Relaxed surfaces of LiPbAt3 (P3m1)

Miller indices refer to the conventional cell with roughly a = 4.7 Å, c = 10.8 Å. A slab's termination, or an adsorbate's site, needn't be the most stable one. Unless it was free, the lattice is the bulk crystal's, which may come from another functional.

A (0001) slab (3 At, 1 Li and 1 Pb atoms), relaxed in r2SCAN+rVV10 with the first atom held:
5
Lattice="4.6533 0 0 -2.3267 4.0299 0 0 0 22.1274" pbc="T T F"
At 2.327 1.343 11.136
At 0 2.687 7.243
Pb 0 0 9.194
Li 2.327 1.343 14.363
At 0 0 14.781

A (11-20) slab (18 At, 6 Li and 6 Pb atoms), relaxed in r2SCAN+rVV10 with the first 10 atoms held:
30
Lattice="8.0598 0 0 0 10.9926 0 0 0 26.1333" pbc="T T F"
Pb 0 -0.001 11.903
At 5.373 1.982 11.903
Li 5.373 5.026 11.903
At 0 5.724 11.903
At 2.687 9.089 11.903
Pb 4.03 -0.001 14.23
At 1.343 1.982 14.23
Li 1.343 5.026 14.23
At 4.03 5.724 14.23
At 6.716 9.089 14.23
At 0.074 5.436 6.943
At 5.184 1.727 6.995
Pb 8.053 0.026 7.436
At 2.504 9.011 7.46
Li 5.812 4.394 7.843
Pb 3.899 0.042 9.445
Li 1.236 5.946 9.36
At 1.196 2.039 9.504
At 6.654 9.118 9.495
At 4.03 5.598 9.566
At 5.226 2.039 16.629
At 0 5.598 16.567
At 2.625 9.118 16.639
Pb 7.929 0.042 16.688
Li 5.266 5.946 16.773
Li 1.782 4.394 18.29
Pb 4.023 0.026 18.698
At 6.534 9.011 18.674
At 1.154 1.727 19.138
At 4.103 5.436 19.19

A (01-11) slab (12 At, 4 Li and 4 Pb atoms), relaxed in r2SCAN+rVV10 with the first 10 atoms held:
20
Lattice="4.6533 0 0 -2.3267 11.708 0 0 0 30.7586" pbc="T T F"
At 2.327 4.173 12.081
At 0 8.148 12.055
At 0 0.062 12.158
Pb 0 2.773 14.025
Li 0 8.418 14.817
At 2.327 9.535 15.838
At 2.327 1.449 15.941
At 0 5.56 15.865
Pb 2.327 4.16 17.809
Li 2.327 9.805 18.601
At 2.327 7.246 8.372
At 0 3.243 8.559
Li 0 6.205 9.593
Pb 2.327 1.692 10.234
Li 2.327 8.787 10.685
At 0 2.729 19.648
At 2.326 6.858 19.591
At 0 10.897 19.593
Pb 0 5.249 21.559
At 2.326 3.912 23.267
